CdGaAsSe (R3m)

CdGaAsSe was modelled from CdGaSbSe (R3m; itself a constructed crystal) by replacing Sb by As.

VASP relaxed the cell in r2SCAN, with PBE PAW potentials (Ga_d, As, Se, Cd), a 450 eV cutoff, Gaussian smearing of 0.1 eV. That geometry also served for G0W0@r2SCAN (VASP). A copy was also relaxed with PBEsol (VASP).

Computing times, on virtual CPUs of a shared Intel Xeon server
Method | k-points | One run
r2SCAN (VASP) | 10×10×10 | 3.4 min on 1 CPU
PBEsol (VASP) | 10×10×10 | 67 s on 1 CPU
rSCAN (VASP) | 10×10×10 | 5 min on 1 CPU
HSE06 (VASP) | 10×10×10 | 28 min on 16 CPUs
M06-SX (VASP) | 6×6×6 | 6.4 min on 16 CPUs
G0W0@r2SCAN (VASP) | 4×4×4 | 30 min on 16 CPUs
evGW@r2SCAN (VASP) | 3×3×3 | 8.5 min on 16 CPUs
One run is the wall time to compute the 4-atom cell from scratch, at fixed geometry with those k-points, plus any analysis of its bands, orbitals and charges, which differs between methods. HSE06 (VASP) takes its exact exchange from every second k-point along each axis.

The G0W0@r2SCAN gap is rough, as its basis and k-mesh aren't fully converged.

Trigonal, R3m (No. 160, hexagonal axes), with a = 4.117 Å, c = 20.868 Å
Ga 3a (0, 0, 0.5001)
Se 3a (0, 0, 0.3824)
Cd 3a (0, 0, 0.9939)
As 3a (0, 0, 0.8688)

Cd has 1 As at 2.61 and 3 Se at 2.64 Å; Ga has 3 As at 2.49 and 1 Se at 2.46 Å.

At 0 K, PBEsol finds no imaginary vibration at the zone centre.

Property | Method and value
Band gap (eV) | r2SCAN gives 0.58, G0W0@r2SCAN gives 1.13, PBEsol gives 0.13
Formation energy (eV/atom) | r2SCAN gives −0.559, PBEsol gives −0.402
Volume per atom (Å³) | r2SCAN gives 25.53, PBEsol gives 25.22
Bulk modulus (GPa) | r2SCAN gives 60, PBEsol gives 59
Harmonic-mean electron mass (m_e) | r2SCAN gives 0.045
Harmonic-mean hole mass (m_e) | r2SCAN gives 0.11

In r2SCAN the gap is direct; the valence edge is mainly As p and Se p; the conduction edge is mainly Ga s and As s. evGW@r2SCAN tends to overestimate gaps. The self-consistent evGW@r2SCAN in the program VASP gives a band gap of 1.27 eV. VdW-DF2 in the program VASP disagrees on the volume per atom, giving 29.02 Å³.